Relaxed crystal structures

LiBiS2 (P-3m1), relaxed in r2SCAN+rVV10:
{"group": "P-3m1", "cell": {"a": 3.901, "c": 6.52}, "sites": [["Bi", "1a", 0, 0, 0], ["Li", "1b", 0, 0, 0.5], ["S", "2d", "1/3", "2/3", 0.2627]]}

TlAcS2 (P4/mmm), relaxed in r2SCAN+rVV10:
{"group": "P4/mmm", "cell": {"a": 3.741, "c": 7.528}, "sites": [["Ac", "1a", 0, 0, 0], ["Tl", "1b", 0, 0, 0.5], ["S", "2h", 0.5, 0.5, 0.2213]]}

LiTlS2 (P-3m1), relaxed in r2SCAN+rVV10:
{"group": "P-3m1", "cell": {"a": 3.807, "c": 6.29}, "sites": [["Tl", "1a", 0, 0, 0], ["Li", "1b", 0, 0, 0.5], ["S", "2d", "1/3", "2/3", 0.252]]}

LiSbS2 (P-3m1), relaxed in r2SCAN+rVV10:
{"group": "P-3m1", "cell": {"a": 3.829, "c": 6.426}, "sites": [["Sb", "1a", 0, 0, 0], ["Li", "1b", 0, 0, 0.5], ["S", "2d", "1/3", "2/3", 0.258]]}

LiBiS2 (Pnnm), relaxed in r2SCAN+rVV10:
{"group": "Pnnm", "cell": {"a": 6.623, "b": 6.691, "c": 3.9}, "sites": [["Bi", "2a", 0, 0, 0], ["Li", "2d", 0, 0.5, 0.5], ["S", "4g", 0.2467, 0.3363, 0]]}

LiBiS2 (Pnma), relaxed in r2SCAN+rVV10:
{"group": "Pnma", "cell": {"a": 13.518, "b": 3.876, "c": 6.615}, "sites": [["Bi", "4c", 0.1295, 0.25, -0.0103], ["Li", "4c", 0.1083, 0.25, 0.4965], ["S", "4c", 0.3014, 0.25, 0.2234], ["S", "4c", 0.9562, 0.25, 0.7498]]}

LiBiS2 (P-3m1), relaxed in r2SCAN+rVV10:
{"group": "P-3m1", "cell": {"a": 7.775, "c": 6.597}, "sites": [["Bi", "3e", 0.5, 0, 0], ["Bi", "1b", 0, 0, 0.5], ["Li", "1a", 0, 0, 0], ["Li", "3f", 0.5, 0, 0.5], ["S", "2d", "1/3", "2/3", 0.7405], ["S", "6i", 0.1679, 0.8321, 0.2556]]}

LiInS2 (Pnnm), relaxed in r2SCAN+rVV10:
{"group": "Pnnm", "cell": {"a": 6.202, "b": 6.401, "c": 3.735}, "sites": [["In", "2a", 0, 0, 0], ["Li", "2d", 0, 0.5, 0.5], ["S", "4g", 0.2681, 0.3339, 0]]}

MgHfS2 (P63/mmc), relaxed in r2SCAN+rVV10:
{"group": "P6_3/mmc", "cell": {"a": 3.508, "c": 12.821}, "sites": [["Mg", "2a", 0, 0, 0], ["Hf", "2b", 0, 0, 0.25], ["S", "4f", "1/3", "2/3", 0.1212]]}

LiBiS2 (Pnma), relaxed in r2SCAN+rVV10:
{"group": "Pnma", "cell": {"a": 6, "b": 4.006, "c": 15.445}, "sites": [["Li", "4c", 0.2505, 0.25, 0.1746], ["Bi", "4c", 0.2569, 0.25, 0.9366], ["S", "4c", 0.1618, 0.25, 0.3282], ["S", "4c", 0.3362, 0.25, 0.5857]]}
